Relaxed surfaces of Sr2Ru2O7 (Fd-3m)

Miller indices refer to the conventional cell with roughly a = 10.5 Å. A slab's termination, or an adsorbate's site, needn't be the most stable one. Unless it was free, the lattice is the bulk crystal's, which may come from another functional.

A (111) slab (28 O, 8 Ru and 8 Sr atoms, net moment 2.7 μB), relaxed in r2SCAN with the first 18 atoms held:
44
Lattice="7.3765 0 0 -3.6733 6.3968 0 0 0 25.9761" pbc="T T F"
Sr 0 0 11.122
Sr 3.688 0 11.122
Sr -1.837 3.198 11.122
Ru 1.852 3.198 11.122
O -1.811 5.319 11.861
O 0.467 2.393 12.248
O 3.272 2.376 12.223
O 1.861 4.801 12.248
O 6.964 0.239 13.728
O 4.154 0.258 13.756
O 5.548 2.666 13.756
Ru 0.016 2.126 14.136
Ru 3.704 2.126 14.136
Sr -1.821 5.324 14.136
Ru 1.868 5.324 14.136
O 1.861 1.586 14.516
O 0.445 4.013 14.544
O 3.254 3.994 14.516
O 0.463 2.401 7.76
O 3.248 2.39 7.796
O 1.852 4.799 7.76
Sr 5.528 1.07 7.881
Ru 1.839 1.129 8.216
O -1.849 3.737 8.194
Ru 0.056 4.238 8.188
Ru 3.639 4.24 8.216
O -0.458 6.139 8.194
O -3.268 6.162 8.249
O 0.407 4.035 10.014
O 5.531 1.068 10.084
O 1.832 1.538 10.06
O 3.282 4.042 10.06
O -0.379 1.906 15.974
O 4.129 1.88 15.98
O 1.862 5.777 15.974
O -1.858 5.346 16.508
Sr 0.051 4.241 17.138
Sr 1.868 1.105 17.175
Sr 3.675 4.227 17.175
Ru 5.547 1.059 17.25
O 6.919 0.265 18.012
O 4.163 0.302 18.081
O 5.514 2.636 18.081
O 1.902 3.169 18.234

A (110) slab (42 O, 12 Ru and 12 Sr atoms, net moment 0.9 μB), relaxed in r2SCAN with the first 30 atoms held:
66
Lattice="7.3765 0 0 0.0023 10.4546 0 0 0 26.4989" pbc="T T F"
O 4.122 1.306 11.388
O 6.932 1.306 11.423
O 0.437 9.147 11.389
O 3.243 9.147 11.42
Sr 1.821 2.612 11.845
Ru 5.509 2.612 11.845
Ru 1.822 7.84 11.845
Sr 5.51 7.84 11.845
O 4.086 3.919 12.268
O 6.895 3.918 12.302
O 0.401 6.533 12.271
O 3.207 6.532 12.301
O 1.83 1.305 13.707
O 5.502 1.952 13.689
O 1.813 4.566 13.688
Ru 3.657 5.226 13.689
Ru 7.345 5.226 13.689
O 5.502 5.886 13.69
O 1.813 8.499 13.689
O 5.485 9.146 13.672
Sr 3.658 10.453 13.689
Sr 7.347 10.453 13.689
O 4.108 3.919 15.078
O 6.914 3.919 15.108
O 0.419 6.533 15.076
O 3.229 6.532 15.111
Sr 1.804 2.612 15.533
Ru 5.493 2.612 15.533
Ru 1.806 7.839 15.533
Sr 5.494 7.839 15.533
O 1.071 6.958 7.341
O 4.764 3.518 7.359
Sr 1.967 2.229 8.065
Sr 5.66 8.224 8.062
O 4.105 1.11 8.47
O 7.019 1.388 8.458
Ru 5.464 2.369 8.473
Ru 1.781 8.082 8.474
O 3.33 9.07 8.455
O 0.418 9.343 8.473
O 1.854 3.839 9.582
O 5.544 6.612 9.574
Ru 0.003 0.043 10.028
O 1.854 0.695 9.966
O 5.598 3.402 10.017
O 1.907 7.048 10.014
O 5.544 9.76 9.964
Ru 3.693 10.409 10.028
Sr 3.728 5.189 10.111
Sr 0.037 5.261 10.115
O 4.008 1.379 15.991
O 6.972 1.376 15.977
O 0.323 9.076 15.983
O 3.292 9.071 15.981
O 1.804 0.611 16.969
O 5.492 9.839 16.978
O 5.482 3.304 17.208
O 1.826 7.146 17.208
Ru 3.647 10.45 17.18
Ru 7.335 10.453 17.177
Sr 3.663 5.229 17.338
Sr 7.351 5.224 17.39
O 1.738 3.921 17.614
O 5.592 6.53 17.599
O 7.339 0.014 18.832
O 3.638 10.436 18.835

A (331) slab (70 O, 20 Ru and 20 Sr atoms, net moment 3.5 μB), relaxed in r2SCAN with the first 43 atoms held:
110
Lattice="7.3765 0 0 3.6756 16.109 0 0 0 28.2611" pbc="T T F"
O 4.122 2.434 11.888
O 6.932 2.441 11.921
Sr 1.821 3.81 12.033
Ru 5.509 3.81 12.033
Sr 3.658 11.864 12.033
Sr 7.347 11.864 12.033
O 4.086 5.178 12.146
O 6.895 5.186 12.179
O 5.485 10.588 12.315
O 9.189 9.962 12.481
O 4.11 15.999 12.487
O 6.916 16.005 12.517
O 5.502 7.418 13.08
Ru 3.657 6.776 13.23
Ru 7.345 6.776 13.23
Ru 5.495 14.83 13.23
Sr 9.183 14.83 13.23
O 1.813 6.133 13.38
O 4.074 13.655 13.943
O 5.502 3.589 13.98
O 6.88 13.662 13.973
O 1.83 2.963 14.145
O 3.229 8.373 14.315
O 7.795 8.366 14.281
Sr 3.656 1.687 14.427
Sr 7.344 1.687 14.427
Sr 5.494 9.742 14.427
Ru 9.182 9.742 14.427
O 7.759 11.111 14.539
O 3.192 11.118 14.573
O 5.482 0.411 14.709
O 4.108 5.822 14.881
O 6.914 5.828 14.911
O 5.486 15.895 14.874
O 9.175 13.351 15.474
Sr 1.804 4.653 15.624
Ru 5.493 4.653 15.624
Ru 3.642 12.708 15.624
Ru 7.33 12.708 15.624
O 5.486 12.065 15.774
O 4.072 3.478 16.337
O 6.878 3.485 16.367
O 9.175 9.521 16.373
O 4.487 3.201 7.361
O 7.082 3.972 7.867
Sr 1.913 2.611 8.42
Ru 5.718 3.043 8.577
O 4.401 13.297 8.807
O 5.476 7.217 8.968
O 6.887 1.682 9.065
O 4.145 1.791 9.29
O 1.829 7.747 9.355
Sr 9.233 14.27 9.449
O 7.013 12.855 9.517
Sr 7.472 5.943 9.562
O 6.845 15.45 9.618
O 1.993 4.515 9.664
Sr 3.668 6.033 9.689
Ru 5.672 13.999 9.763
O 4.118 15.451 9.84
O 5.544 4.183 10.03
O 3.225 9.916 10.23
O 7.8 9.863 10.242
O 1.802 1.543 10.696
Ru 9.219 8.948 10.735
Ru 3.663 0.906 10.843
Sr 5.536 8.832 10.846
Ru 7.346 0.793 10.872
O 5.49 0.187 11.005
O 9.238 13.237 11.427
O 7.766 7.615 11.572
O 3.247 7.669 11.6
O 5.518 13.66 11.58
O 5.459 8.892 16.626
Sr 3.579 7.596 16.716
Sr 7.381 7.64 16.727
O 4.075 14.264 16.704
O 6.959 14.28 16.746
Ru 5.51 15.59 16.878
Sr 9.187 15.623 16.885
O 0.344 0.848 16.959
O 3.192 0.868 16.964
O 5.517 5.727 17.331
O 3.252 11.808 17.308
O 7.719 11.798 17.286
O 1.774 6.197 17.421
Ru 3.69 2.49 17.864
Ru 7.264 2.459 17.862
O 5.47 1.844 18.017
Ru 9.166 10.722 18.033
O 1.772 2.954 18.06
Sr 5.465 10.633 18.15
O 5.487 15.34 18.677
O 7.704 9.615 18.816
O 3.18 9.596 18.886
O 4.038 3.898 19.091
O 6.877 3.874 19.135
Ru 5.49 5.181 19.154
Sr 7.329 13.573 19.218
O 9.258 14.95 19.224
Sr 3.638 13.593 19.284
Sr 1.761 5.178 19.424
O 9.152 11.823 19.477
O 4.031 6.341 19.774
O 6.809 6.337 19.897
Ru 3.638 8.172 19.942
Ru 7.327 8.15 19.934
O 5.479 8.608 19.912
O 5.4 12.378 19.852
O 1.787 7.738 20.218

A (210) slab (70 O, 20 Ru and 20 Sr atoms, net moment 0.8 μB), relaxed in r2SCAN with the first 41 atoms held:
110
Lattice="10.4546 0 0 5.2257 11.6479 0 0 0 27.0796" pbc="T T F"
O 6.533 3.455 11.471
Ru 2.613 1.173 11.788
Sr 7.84 1.173 11.788
O 3.92 2.631 11.781
Ru 5.226 6.997 11.788
Sr 10.453 6.997 11.788
O 6.531 11.363 11.794
O 14.373 10.539 12.104
O 4.566 5.248 12.373
O 8.5 5.249 12.371
O 11.76 5.225 12.36
O 9.146 11.608 12.641
O 11.76 10.782 12.95
Ru 5.226 3.498 12.955
Sr 10.454 3.498 12.955
O 3.918 7.863 12.961
Sr 7.839 9.322 12.955
Ru 13.067 9.322 12.955
O 6.533 7.037 13.27
O 1.953 1.748 13.54
O 5.887 1.749 13.538
O 9.147 1.772 13.551
O 11.76 8.106 13.807
Sr 0 0 14.123
Ru 5.227 0 14.123
O 6.533 4.366 14.13
Sr 2.613 5.824 14.123
Ru 7.84 5.824 14.123
O 9.147 7.282 14.117
O 3.92 3.542 14.44
O 6.533 9.876 14.696
O 9.793 9.899 14.708
O 13.727 9.9 14.707
O 9.147 4.611 14.977
O 3.92 0.866 15.297
Ru 2.614 2.326 15.291
Sr 7.841 2.326 15.291
O 11.762 3.785 15.286
Sr 5.226 8.149 15.291
Ru 10.454 8.149 15.291
O 6.535 0.04 15.606
O 8.564 11.119 7.363
O 3.494 7.651 7.865
O 1.134 1.37 8.121
O 9.06 2.141 8.058
Sr 13.37 11.469 8.224
Sr 5.111 5.841 8.328
Ru 2.351 0.153 8.575
O 11.047 3.932 8.567
O 3.933 4.074 8.649
O 11.951 9.375 8.666
Ru 10.557 5.599 8.844
O 7.039 4.191 8.967
O 6.552 10.399 9.192
Ru 10.279 2.242 9.359
O 8.909 5.994 9.421
O 11.823 6.707 9.385
Sr 7.592 8.165 9.442
Ru 13.196 8.267 9.363
Sr 5.3 2.428 9.487
O 14.484 9.672 9.455
O 6.671 0.569 9.719
O 3.416 0.61 10.02
O 9.732 0.561 10.081
O 3.953 6.905 10.338
O 6.501 6.19 10.537
O 9.174 3.275 10.6
Sr 2.687 4.551 10.592
Ru 7.729 4.648 10.586
Sr 10.628 10.462 10.636
Ru 5.218 10.483 10.707
O 1.379 2.312 10.845
O 9.073 8.746 10.917
O 5.924 8.731 11.215
O 12.44 8.747 11.231
O 7.042 6.405 15.889
O 11.133 6.402 15.853
O 1.356 1.17 16.18
O 3.863 6.355 16.158
Sr 5.251 4.56 16.336
O 9.13 0.298 16.396
Ru 10.436 4.684 16.359
O 11.709 8.967 16.51
Ru 13.021 10.483 16.479
Sr 7.857 10.624 16.556
O 9.162 8.243 16.92
O 3.388 2.858 17.053
O 9.795 2.984 17.061
O 14.33 9.211 17.34
Ru 7.91 6.961 17.428
O 6.697 3.074 17.452
O 9.188 5.531 17.512
O 6.566 8.539 17.543
Sr 5.387 1.095 17.619
Ru 10.281 1.17 17.66
Sr 12.824 7.064 17.75
O 11.794 4.745 17.919
O 12.353 10.956 18.105
O 5.813 11.122 18.212
O 9.206 11.118 18.449
Ru 2.282 3.307 18.478
Ru 5.276 9.387 18.559
Sr 8.281 3.703 18.901
Sr 10.531 9.425 18.93
O 9.092 1.32 18.984
O 1.216 1.992 18.965
O 7.359 6.389 18.962
O 3.447 3.794 19.632
O 11.463 7.58 19.716
O 4.831 9.056 20.132
